Relaxed structures: Nb2Cd3P4

In Nb2Cd3P4, one Cd atom in 12 was replaced by Mg, Al or Ag. All runs used one cell of 36 atoms, in which the atoms and the lattice relaxed.

Mg substituting for Cd in Nb2Cd3P4 (P-43m), 1 in 12, relaxed in r2SCAN (VASP):
{"group": "I-42m", "cell": {"a": 11.654, "c": 11.691}, "sites": [["Cd", "2b", 0, 0, 0.5], ["Cd", "4c", 0, 0.5, 0], ["Cd", "16j", 0.002, 0.2496, 0.2506], ["Mg", "2a", 0, 0, 0], ["Nb", "4d", 0, 0.5, 0.25], ["Nb", "4e", 0, 0, 0.2502], ["Nb", "8i", 0.2487, 0.2487, 0.0002], ["P", "8i", 0.1253, 0.1253, 0.1199], ["P", "8i", 0.1281, 0.1281, 0.6219], ["P", "16j", 0.127, 0.3711, 0.8777]]}

Mg substituting for Cd in Nb2Cd3P4 (P-43m), 1 in 12, relaxed in PBEsol (VASP):
{"group": "I-42m", "cell": {"a": 11.562, "c": 11.601}, "sites": [["Cd", "2b", 0, 0, 0.5], ["Cd", "4c", 0, 0.5, 0], ["Cd", "16j", 0.0017, 0.2497, 0.2511], ["Mg", "2a", 0, 0, 0], ["Nb", "4d", 0, 0.5, 0.25], ["Nb", "4e", 0, 0, 0.2504], ["Nb", "8i", 0.2488, 0.2488, 0.0002], ["P", "8i", 0.126, 0.126, 0.1208], ["P", "8i", 0.1283, 0.1283, 0.6215], ["P", "16j", 0.127, 0.3708, 0.8779]]}

Al substituting for Cd in Nb2Cd3P4 (P-43m), 1 in 12, relaxed in r2SCAN (VASP):
{"group": "I-42m", "cell": {"a": 11.662, "c": 11.578}, "sites": [["Al", "2a", 0, 0, 0], ["Cd", "2b", 0, 0, 0.5], ["Cd", "4c", 0, 0.5, 0], ["Cd", "16j", 0.0015, 0.2487, 0.2419], ["Nb", "4d", 0, 0.5, 0.25], ["Nb", "4e", 0, 0, 0.2456], ["Nb", "8i", 0.2483, 0.2483, 0.4988], ["P", "8i", 0.1234, 0.1234, 0.1079], ["P", "8i", 0.1272, 0.1272, 0.6255], ["P", "16j", 0.1251, 0.369, 0.3768]]}

Al substituting for Cd in Nb2Cd3P4 (P-43m), 1 in 12, relaxed in PBEsol (VASP):
{"group": "I-42m", "cell": {"a": 11.572, "c": 11.488}, "sites": [["Al", "2a", 0, 0, 0], ["Cd", "2b", 0, 0, 0.5], ["Cd", "4c", 0, 0.5, 0], ["Cd", "16j", 0.0002, 0.2489, 0.7594], ["Nb", "4d", 0, 0.5, 0.25], ["Nb", "4e", 0, 0, 0.2457], ["Nb", "8i", 0.2481, 0.2481, 0.499], ["P", "8i", 0.1242, 0.1242, 0.109], ["P", "8i", 0.1274, 0.1274, 0.6254], ["P", "16j", 0.124, 0.3677, 0.377]]}

Ag substituting for Cd in Nb2Cd3P4 (P-43m), 1 in 12, relaxed in r2SCAN (VASP):
{"group": "I-42m", "cell": {"a": 11.665, "c": 11.641}, "sites": [["Ag", "2a", 0, 0, 0], ["Cd", "2b", 0, 0, 0.5], ["Cd", "4c", 0, 0.5, 0], ["Cd", "16j", 0.0035, 0.2497, 0.2497], ["Nb", "4d", 0, 0.5, 0.25], ["Nb", "4e", 0, 0, 0.2483], ["Nb", "8i", 0.2491, 0.2491, 0.001], ["P", "8i", 0.1238, 0.1238, 0.1181], ["P", "8i", 0.1279, 0.1279, 0.6236], ["P", "16j", 0.1271, 0.3709, 0.8781]]}

Ag substituting for Cd in Nb2Cd3P4 (P-43m), 1 in 12, relaxed in PBEsol (VASP):
{"group": "I-42m", "cell": {"a": 11.568, "c": 11.55}, "sites": [["Ag", "2a", 0, 0, 0], ["Cd", "2b", 0, 0, 0.5], ["Cd", "4c", 0, 0.5, 0], ["Cd", "16j", 0.0048, 0.2496, 0.2502], ["Nb", "4d", 0, 0.5, 0.25], ["Nb", "4e", 0, 0, 0.2486], ["Nb", "8i", 0.2492, 0.2492, 0.0011], ["P", "8i", 0.1238, 0.1238, 0.1169], ["P", "8i", 0.1281, 0.1281, 0.6238], ["P", "16j", 0.1265, 0.3701, 0.8782]]}
